Relaxed point defects in TbCrO3 (Pnma)

Each is one defect in a periodic cell, named by the atoms that it adds and removes. Nearby atoms may have rearranged, and its site needn't be the most stable one. Unless it was free, the lattice is the bulk crystal's, which may come from another functional.

One interstitial H atom (Cr4HO12Tb4, net moment 1 μB), relaxed in r2SCAN+U with the lattice free:
21
Lattice="0.0005 -0.0266 5.2801 5.5665 0.0143 0.0006 0.02 7.804 -0.0382" pbc="T T T"
Tb 3.226 1.886 0.096
O 0.316 5.688 0.631
O 1.673 0.451 0.969
O 1.678 3.336 0.984
O 4.452 3.389 1.511
O 4.42 0.429 1.578
O 3.021 5.819 1.996
Tb 0.411 1.889 2.35
Cr 2.805 3.878 2.588
Cr 2.788 7.776 2.57
Tb 5.223 5.842 2.716
O 2.58 1.936 3.203
O 1.184 4.382 3.649
O 1.117 7.353 3.567
O 3.955 4.363 4.167
O 3.853 7.372 4.165
O 5.44 2.098 4.552
H 0.688 1.677 4.892
Tb 2.452 5.84 5.089
Cr 0.038 3.936 5.235
Cr 5.533 7.595 5.241
